Relaxed point defects in SiO2 (I-42d)

Each is one defect in a periodic cell, named by the atoms that it adds and removes. Nearby atoms may have rearranged, and its site needn't be the most stable one. Unless it was free, the lattice is the bulk crystal's, which may come from another functional.

One O vacancy (O71Si36), relaxed in r2SCAN:
107
Lattice="0 -9.4652 -4.4633 -9.4652 0 -4.4633 -9.4652 18.9304 -8.9266" pbc="T T T"
O -17.733 8.878 -16.932
Si -16.549 8.054 -16.194
O -18.323 13.026 -15.794
O -15.331 8.858 -15.496
Si -17.512 11.824 -15.072
O -15.383 5.337 -14.693
Si -14.161 9.506 -14.571
O -16.57 12.487 -13.946
O -13.543 8.329 -13.614
O -14.79 10.633 -13.581
O -17.777 14.785 -13.216
O -12.462 11.813 -12.878
O -12.483 2.375 -12.797
Si -12.792 7.101 -12.832
Si -15.597 11.827 -12.843
O -15.905 16.538 -12.838
O -10.612 10.067 -12.418
Si -9.48 4.726 -12.262
O -13.543 5.873 -12.051
O -14.783 13.03 -12.126
O -13.581 15.364 -12.1
O -11.818 -1.712 -11.732
Si -11.837 1.389 -11.697
O -11.84 7.775 -11.716
Si -11.826 10.883 -11.725
O -8.888 3.549 -11.312
O -10.07 5.905 -11.321
Si -14.201 14.196 -11.16
O -13.06 0.543 -11.05
O -13.04 10.088 -11.006
Si -10.869 -2.36 -10.603
Si -8.038 2.372 -10.597
Si -10.896 7.093 -10.599
O -7.759 7.129 -10.596
O -11.182 11.842 -10.601
Si -10.887 16.573 -10.596
O -11.229 2.266 -10.491
O -13.055 13.585 -10.188
O -13.085 3.997 -10.075
Si -14.196 9.475 -10.047
O -10.061 -1.148 -9.898
O -8.833 1.167 -9.874
O -10.092 8.288 -9.858
O -8.856 10.612 -9.902
O -7.085 3.045 -9.48
Si -7.111 6.147 -9.491
O -11.861 6.41 -9.499
Si -11.842 12.785 -9.472
O -11.835 15.893 -9.48
Si -11.89 3.158 -9.298
O -5.332 1.176 -9.092
O -13.586 8.31 -9.099
Si -9.495 0.026 -8.934
Si -9.463 9.46 -8.93
O -8.332 5.346 -8.783
O -10.64 13.595 -8.757
O -8.276 -4.124 -8.741
O -10.665 4.081 -8.709
O -6.459 -2.305 -8.368
Si -6.135 2.379 -8.359
Si -12.79 7.101 -8.376
O -6.417 7.081 -8.37
O -10.697 0.655 -8.045
O -8.286 8.855 -7.991
O -10.614 10.085 -7.97
O -8.367 -0.585 -7.935
Si -9.461 -4.729 -7.811
Si -9.477 4.725 -7.806
O -5.218 -5.943 -7.639
O -4.156 -3.538 -7.632
O -5.331 3.571 -7.611
O -7.062 -7.751 -7.254
O -7.098 1.707 -7.253
Si -7.088 8.046 -7.261
O -7.08 11.176 -7.25
Si -7.149 -1.39 -7.235
O -10.069 5.896 -6.854
O -8.823 3.595 -6.843
Si -4.732 -4.716 -6.682
Si -4.699 4.702 -6.625
O -5.969 -0.578 -6.474
O -5.892 8.859 -6.536
O -7.794 -2.377 -6.136
Si -8.038 2.378 -6.129
O -7.755 7.087 -6.148
O -5.949 -4.153 -5.781
O -3.582 -5.272 -5.693
O -5.864 5.355 -5.695
Si -4.738 -0.013 -5.588
O -8.886 1.201 -5.409
Si -2.361 -6.121 -5.047
Si -7.124 -3.334 -5.026
O -2.343 -3.009 -5.004
O -7.056 3.02 -5.017
Si -7.087 6.164 -5.009
O -4.144 -1.185 -4.642
O -5.216 1.213 -4.626
Si -9.462 0.009 -4.466
O -1.146 -5.341 -4.314
Si -3.316 -2.359 -3.896
Si -6.097 2.367 -3.901
Si -2.435 1.591 -2.981
O -2.385 -1.674 -2.771
O -0.625 -3.563 -2.409
O -3.623 0.751 -2.197
O -1.753 2.473 -1.793
O -0.606 -1.163 -0.941
